Relaxed structures: P63/mcm Ta5N6(0001) on Fd-3m PrMg2(111)

4 cells of Ta5N6(0001) on 3 of PrMg2(111), with [11-20] along [1-21]; the film is strained by +2.8% and +2.8% in the plane and −2.1% along its normal. The learned potential PET-MAD placed the film on the substrate, for up to three pairs of terminations. DFT then relaxed up to 6 Å on each side of the interface, with the rest of the substrate held and the rest of the film rigid, and the same atoms of each slab alone.

The interface (36 Mg, 72 N, 18 Pr and 60 Ta atoms), relaxed in r2SCAN+rVV10:
186
Lattice="0 10.6418 0 -9.2161 -5.3209 0 0 0 43.2" pbc="T T F"
Mg -7.687 -4.436 7.266
Mg -6.157 -1.788 7.269
Mg -7.701 0.884 7.264
Mg -4.615 0.885 7.266
Mg -1.557 0.884 7.264
Mg -3.084 3.533 7.269
Mg -4.629 6.205 7.264
Mg -1.543 6.206 7.266
Mg -0.013 8.854 7.269
Pr -3.086 -1.78 9.076
Pr -6.158 3.541 9.076
Pr -0.014 3.541 9.076
Mg -3.077 1.768 9.731
Mg -6.149 7.089 9.731
Mg -0.005 7.089 9.731
Pr -6.15 0.003 10.277
Pr -0.006 0.003 10.277
Pr -3.078 5.324 10.277
Mg -7.68 -2.66 12.221
Mg -4.608 -2.66 12.221
Mg -3.072 0 12.221
Mg -7.68 2.661 12.221
Mg -4.608 2.66 12.221
Mg -1.536 2.661 12.221
Mg -6.144 5.321 12.221
Mg 0 5.321 12.221
Mg -1.536 7.981 12.221
Pr -6.144 0 14.102
Pr 0 0 14.102
Pr -3.072 5.321 14.102
Mg -3.072 -1.774 14.729
Mg -6.144 3.547 14.729
Mg 0 3.547 14.729
Pr -3.11 1.97 15.212
Pr -6.114 7.044 15.173
Pr -9.114 1.707 15.562
Mg -9.164 -3.605 16.969
Mg -4.762 -0.912 16.987
Mg -2.02 -0.248 17.033
Mg -7.68 4.375 17.078
Mg -2.847 7.048 17.291
Mg -4.538 4.127 17.367
Mg -7.738 -0.961 17.48
Mg -6.028 1.49 18.219
Mg -1.456 4.075 18.187
Pr -6.006 6.902 18.387
Mg -0.732 8.778 18.639
Pr -2.882 1.443 20.088
Mg -3.391 5.412 20.051
Pr -8.868 -4.058 20.244
Pr -4.064 -1.666 20.226
Pr -9.005 1.113 20.281
Pr -6.965 3.857 20.322
Mg -7.262 -1.466 20.805
Ta -5.768 1.131 21.299
Ta -1.236 3.904 21.31
Ta -5.772 6.565 21.43
Ta -1.107 9.186 21.372
N -5.785 -0.617 22.244
N -2.698 -0.57 22.232
N -4.252 2.027 22.248
N -1.201 2.094 22.227
N -2.721 4.784 22.238
N -7.331 -3.179 22.296
N -8.835 -0.604 22.256
N -7.286 2.084 22.252
N -8.797 4.752 22.263
N -5.772 4.766 22.33
N -4.202 7.41 22.318
N -1.136 7.425 22.296
Ta -8.837 -2.384 23.58
Ta -5.745 -2.285 23.628
Ta -4.198 0.25 23.575
Ta -7.365 0.313 23.584
Ta -1.145 0.378 23.572
Ta -8.781 2.931 23.598
Ta -5.737 3.018 23.573
Ta -2.769 2.952 23.553
Ta -7.37 5.642 23.612
Ta -4.178 5.578 23.602
Ta -1.125 5.697 23.575
Ta -2.748 8.284 23.585
N -7.272 -3.216 24.921
N -8.863 -0.624 24.9
N -2.644 -0.559 24.888
N -5.802 -0.53 24.902
N -4.254 2.024 24.892
N -7.247 2.099 24.9
N -1.214 2.13 24.882
N -8.862 4.706 24.909
N -5.807 4.78 24.925
N -2.637 4.758 24.886
N -4.248 7.356 24.925
N -1.194 7.447 24.911
Ta -7.315 -1.452 26.148
Ta -5.778 1.196 26.115
Ta -2.698 1.2 26.138
Ta -1.179 3.863 26.115
Ta -5.78 6.524 26.118
Ta -1.168 9.187 26.106
Ta -7.312 3.856 26.158
Ta -2.702 6.519 26.16
N -5.821 -2.374 27.367
N -8.846 -2.287 27.367
N -7.255 0.289 27.366
N -1.213 0.287 27.367
N -4.238 0.373 27.367
N -5.821 2.947 27.367
N -2.647 2.95 27.366
N -8.846 3.034 27.367
N -7.255 5.61 27.366
N -1.213 5.608 27.367
N -4.238 5.694 27.367
N -2.647 8.271 27.366
Ta -7.363 -3.259 28.687
Ta -5.72 -0.604 28.687
Ta -2.755 -0.598 28.687
Ta -8.841 -0.507 28.685
Ta -7.363 2.062 28.687
Ta -1.112 2.057 28.687
Ta -4.232 2.153 28.685
Ta -5.72 4.717 28.687
Ta -2.755 4.723 28.687
Ta -8.841 4.814 28.685
Ta -1.112 7.378 28.687
Ta -4.232 7.474 28.685
N -5.821 -2.374 30.003
N -8.849 -2.284 30.004
N -7.26 0.289 30.006
N -1.212 0.287 30.003
N -4.241 0.377 30.004
N -5.821 2.947 30.003
N -2.652 2.95 30.006
N -8.849 3.037 30.004
N -7.26 5.61 30.006
N -1.212 5.608 30.003
N -4.241 5.698 30.004
N -2.652 8.271 30.006
Ta -5.776 1.206 31.241
Ta -1.168 3.866 31.241
Ta -5.776 6.527 31.241
Ta -1.168 9.187 31.241
Ta -7.31 -1.459 31.276
Ta -2.702 1.201 31.276
Ta -7.31 3.862 31.276
Ta -2.702 6.522 31.276
N -7.261 -3.241 32.48
N -8.878 -0.609 32.481
N -2.653 -0.581 32.48
N -5.794 -0.523 32.48
N -7.261 2.08 32.48
N -4.27 2.051 32.481
N -1.186 2.138 32.48
N -8.878 4.712 32.481
N -2.653 4.74 32.48
N -5.794 4.798 32.48
N -4.27 7.372 32.481
N -1.186 7.459 32.48
Ta -8.777 -2.404 33.779
Ta -5.757 -2.256 33.78
Ta -7.396 0.285 33.781
Ta -4.169 0.256 33.779
Ta -1.149 0.404 33.78
Ta -8.777 2.917 33.779
Ta -2.788 2.946 33.781
Ta -5.757 3.064 33.78
Ta -7.396 5.606 33.781
Ta -4.169 5.577 33.779
Ta -1.149 5.725 33.78
Ta -2.788 8.267 33.781
N -7.246 -3.259 35.106
N -8.896 -0.616 35.1
N -2.639 -0.599 35.106
N -5.784 -0.507 35.1
N -4.288 2.044 35.1
N -7.246 2.062 35.106
N -1.176 2.153 35.1
N -8.896 4.705 35.1
N -2.639 4.722 35.106
N -5.784 4.814 35.1
N -4.288 7.365 35.1
N -1.176 7.474 35.1
Ta -5.772 1.2 35.959
Ta -1.164 3.861 35.959
Ta -5.772 6.521 35.959
Ta -1.164 9.182 35.959

The strained slab of P63/mcm Ta5N6(0001) alone (72 N and 60 Ta atoms), relaxed in r2SCAN+rVV10:
132
Lattice="0 10.6418 0 -9.2161 -5.3209 0 0 0 28" pbc="T T F"
Ta -5.761 1.138 6.731
Ta -1.153 3.799 6.731
Ta -5.761 6.459 6.731
Ta -1.153 9.12 6.731
N -7.24 -3.306 7.599
N -8.87 -0.681 7.6
N -5.783 -0.581 7.6
N -2.632 -0.646 7.599
N -7.24 2.015 7.599
N -4.262 1.98 7.6
N -1.175 2.079 7.6
N -8.87 4.64 7.6
N -5.783 4.74 7.6
N -2.632 4.675 7.599
N -4.262 7.301 7.6
N -1.175 7.4 7.6
Ta -8.767 -2.477 8.912
Ta -5.737 -2.316 8.91
Ta -7.392 0.226 8.909
Ta -4.159 0.184 8.912
Ta -1.129 0.345 8.91
Ta -8.767 2.844 8.912
Ta -2.784 2.887 8.909
Ta -5.737 3.005 8.91
Ta -7.392 5.547 8.909
Ta -4.159 5.505 8.912
Ta -1.129 5.665 8.91
Ta -2.784 8.208 8.909
N -7.245 -3.286 10.223
N -8.86 -0.686 10.226
N -5.798 -0.591 10.227
N -2.637 -0.625 10.223
N -7.245 2.035 10.223
N -4.252 1.974 10.226
N -1.19 2.07 10.227
N -8.86 4.635 10.226
N -5.798 4.73 10.227
N -2.637 4.696 10.223
N -4.252 7.295 10.226
N -1.19 7.391 10.227
Ta -5.769 1.143 11.396
Ta -1.161 3.804 11.396
Ta -5.769 6.464 11.396
Ta -1.161 9.124 11.396
Ta -7.308 -1.52 11.484
Ta -2.7 1.14 11.484
Ta -7.308 3.801 11.484
Ta -2.7 6.461 11.484
N -5.815 -2.436 12.681
N -8.84 -2.349 12.682
N -7.249 0.227 12.68
N -1.207 0.225 12.681
N -4.232 0.311 12.682
N -5.815 2.885 12.681
N -2.641 2.888 12.68
N -8.84 2.972 12.682
N -7.249 5.548 12.68
N -1.207 5.546 12.681
N -4.232 5.632 12.682
N -2.641 8.208 12.68
Ta -7.357 -3.321 14.002
Ta -5.713 -0.666 14.002
Ta -2.749 -0.66 14.002
Ta -8.834 -0.569 14
Ta -7.357 2 14.002
Ta -1.105 1.995 14.002
Ta -4.226 2.091 14
Ta -5.713 4.655 14.002
Ta -2.749 4.661 14.002
Ta -8.834 4.752 14
Ta -1.105 7.316 14.002
Ta -4.226 7.412 14
N -5.814 -2.436 15.318
N -8.842 -2.346 15.319
N -7.253 0.227 15.32
N -1.206 0.225 15.318
N -4.234 0.315 15.319
N -5.814 2.885 15.318
N -2.645 2.888 15.32
N -8.842 2.975 15.319
N -7.253 5.548 15.32
N -1.206 5.546 15.318
N -4.234 5.636 15.319
N -2.645 8.208 15.32
Ta -7.303 -1.521 16.59
Ta -5.769 1.144 16.556
Ta -2.695 1.139 16.59
Ta -7.303 3.8 16.59
Ta -1.161 3.804 16.556
Ta -5.769 6.465 16.556
Ta -2.695 6.46 16.59
Ta -1.161 9.125 16.556
N -7.254 -3.303 17.795
N -8.872 -0.671 17.796
N -5.787 -0.585 17.795
N -2.647 -0.643 17.795
N -7.254 2.018 17.795
N -4.264 1.989 17.796
N -1.179 2.076 17.795
N -8.872 4.649 17.796
N -5.787 4.736 17.795
N -2.647 4.678 17.795
N -4.264 7.31 17.796
N -1.179 7.396 17.795
Ta -8.77 -2.466 19.093
Ta -5.751 -2.319 19.094
Ta -7.389 0.223 19.096
Ta -4.162 0.194 19.093
Ta -1.143 0.342 19.094
Ta -8.77 2.855 19.093
Ta -2.781 2.884 19.096
Ta -5.751 3.002 19.094
Ta -7.389 5.544 19.096
Ta -4.162 5.515 19.093
Ta -1.143 5.663 19.094
Ta -2.781 8.204 19.096
N -7.24 -3.321 20.42
N -8.889 -0.678 20.415
N -2.632 -0.661 20.42
N -5.778 -0.569 20.414
N -7.24 1.999 20.42
N -4.281 1.982 20.415
N -1.17 2.091 20.414
N -8.889 4.643 20.415
N -2.632 4.66 20.42
N -5.778 4.751 20.414
N -4.281 7.303 20.415
N -1.17 7.412 20.414
Ta -5.765 1.138 21.274
Ta -1.157 3.799 21.274
Ta -5.765 6.459 21.274
Ta -1.157 9.119 21.274

The interface (36 Mg, 72 N, 18 Pr and 60 Ta atoms), relaxed in r2SCAN+rVV10:
186
Lattice="0 10.6418 0 -9.2161 -5.3209 0 0 0 43.2" pbc="T T F"
Pr -3.081 1.764 7.042
Pr -6.153 7.085 7.042
Pr -0.009 7.085 7.042
Mg -6.151 -0.005 7.377
Mg -3.079 5.316 7.377
Mg -0.007 10.637 7.377
Pr -9.214 -1.773 8.145
Pr -3.07 -1.773 8.145
Pr -6.142 3.548 8.145
Mg -7.681 -4.435 9.993
Mg -6.143 -1.775 9.992
Mg -7.683 0.883 9.998
Mg -4.609 0.886 9.993
Mg -1.539 0.883 9.998
Mg -9.215 3.546 9.992
Mg -3.071 3.546 9.992
Mg -4.611 6.204 9.998
Mg -1.537 6.207 9.993
Pr -3.072 -1.774 11.89
Pr -6.144 3.547 11.89
Pr 0 3.547 11.89
Mg -6.144 -3.547 12.517
Mg -3.072 1.774 12.517
Mg 0 7.095 12.517
Pr -6.144 0 13.144
Pr 0 0 13.144
Pr -3.072 5.321 13.144
Mg -7.68 -2.66 15.025
Mg -4.608 -2.66 15.025
Mg -3.072 0 15.025
Mg -7.68 2.661 15.025
Mg -4.608 2.66 15.025
Mg -1.536 2.661 15.025
Mg -6.144 5.321 15.025
Mg 0 5.321 15.025
Mg -1.536 7.981 15.025
Pr -0.079 0.037 16.18
Pr -6.063 0.051 16.172
Pr -3.085 5.223 16.177
Mg -9.099 -1.729 18.134
Mg -6.164 3.603 18.129
Mg -3.033 8.817 18.127
Pr -3.034 1.792 18.422
Mg -6.432 -0.204 19.04
Pr -9.153 1.785 19.041
Mg -8.782 5.137 19.033
Mg -2.999 5.764 19.032
Pr -6.074 7.113 19.045
Mg -9.136 -3.494 21.011
Mg -4.537 -0.914 21.019
Mg -6.116 1.836 20.986
Mg -4.595 4.46 21.002
Mg -1.429 4.457 20.993
Mg -1.506 9.732 20.979
Ta -7.627 -0.869 21.48
Ta -7.625 4.454 21.483
Ta -3.018 7.114 21.479
Ta -3.02 1.792 21.557
N -9.161 0.003 22.447
N -7.615 2.69 22.445
N -4.576 2.707 22.447
N -1.452 2.682 22.449
N -1.5 8.006 22.447
N -7.673 -2.627 22.463
N -4.52 -2.61 22.461
N -6.095 -0.001 22.454
N -3.034 -0.011 22.452
N -9.148 5.349 22.45
N -6.081 5.294 22.459
N -3.033 5.352 22.453
Ta -7.59 -4.369 23.779
Ta -9.213 -1.757 23.808
Ta -6.069 -1.812 23.777
Ta -2.993 -1.714 23.809
Ta -4.619 0.896 23.803
Ta -1.444 0.853 23.802
Ta -7.618 0.955 23.773
Ta -9.213 3.548 23.77
Ta -6.066 3.521 23.807
Ta -2.996 3.623 23.805
Ta -4.614 6.234 23.776
Ta -1.443 6.19 23.772
N -7.657 -2.613 25.108
N -9.122 0.031 25.096
N -6.109 -0.033 25.099
N -3.054 0.06 25.105
N -1.505 2.624 25.103
N -7.66 2.708 25.091
N -4.506 2.689 25.104
N -6.104 5.293 25.106
N -9.116 5.351 25.099
N -3.056 5.375 25.097
N -4.514 8.012 25.107
N -1.495 7.955 25.095
Ta -9.166 -3.527 26.345
Ta -7.624 -0.86 26.303
Ta -4.563 -0.873 26.346
Ta -9.168 1.796 26.32
Ta -3.025 1.794 26.313
Ta -7.648 4.451 26.304
Ta -4.564 4.458 26.344
Ta -3.02 7.099 26.306
N -9.112 -1.783 27.558
N -6.095 -1.699 27.56
N -7.678 0.875 27.559
N -4.504 0.878 27.558
N -1.487 0.962 27.56
N -9.112 3.538 27.558
N -3.07 3.536 27.559
N -6.095 3.622 27.56
N -7.678 6.196 27.559
N -4.504 6.199 27.558
N -1.487 6.283 27.56
N -3.07 8.857 27.559
Ta -7.577 -2.675 28.88
Ta -2.968 -0.015 28.88
Ta -6.089 0.082 28.878
Ta -7.577 2.646 28.88
Ta -4.612 2.651 28.879
Ta -1.481 2.742 28.878
Ta -2.968 5.306 28.88
Ta -0.004 5.311 28.879
Ta -6.089 5.402 28.878
Ta -4.612 7.972 28.879
Ta -1.481 8.063 28.878
Ta -0.004 10.632 28.879
N -9.117 -1.783 30.199
N -6.098 -1.695 30.197
N -7.677 0.875 30.196
N -4.508 0.878 30.199
N -1.49 0.965 30.197
N -9.117 3.538 30.199
N -3.069 3.536 30.196
N -6.098 3.626 30.197
N -7.677 6.196 30.196
N -4.508 6.199 30.199
N -1.49 6.286 30.197
N -3.069 8.857 30.196
Ta -7.632 -0.866 31.434
Ta -3.024 1.795 31.434
Ta -7.632 4.455 31.434
Ta -3.024 7.116 31.434
Ta -9.167 -3.531 31.468
Ta -4.559 -0.871 31.468
Ta -9.167 1.79 31.468
Ta -4.559 4.45 31.468
N -7.651 -2.595 32.673
N -9.118 0.008 32.673
N -6.127 -0.021 32.674
N -3.043 0.066 32.673
N -1.519 2.64 32.674
N -7.651 2.726 32.673
N -4.51 2.668 32.673
N -9.118 5.329 32.673
N -6.127 5.3 32.674
N -3.043 5.387 32.673
N -4.51 7.989 32.673
N -1.519 7.961 32.674
Ta -7.614 -4.328 33.972
Ta -6.025 -1.816 33.971
Ta -3.006 -1.668 33.972
Ta -1.417 0.845 33.971
Ta -4.644 0.874 33.973
Ta -7.614 0.993 33.972
Ta -6.025 3.505 33.971
Ta -0.036 3.534 33.973
Ta -3.006 3.653 33.972
Ta -4.644 6.195 33.973
Ta -1.417 6.166 33.971
Ta -0.036 8.855 33.973
N -7.641 -2.579 35.292
N -9.103 -0.01 35.298
N -6.144 -0.028 35.293
N -3.033 0.081 35.292
N -1.536 2.633 35.293
N -7.641 2.742 35.292
N -4.495 2.65 35.298
N -9.103 5.311 35.298
N -6.144 5.293 35.293
N -3.033 5.402 35.292
N -4.495 7.971 35.298
N -1.536 7.954 35.293
Ta -7.628 -0.872 36.152
Ta -3.02 1.789 36.152
Ta -7.628 4.449 36.152
Ta -3.02 7.11 36.152
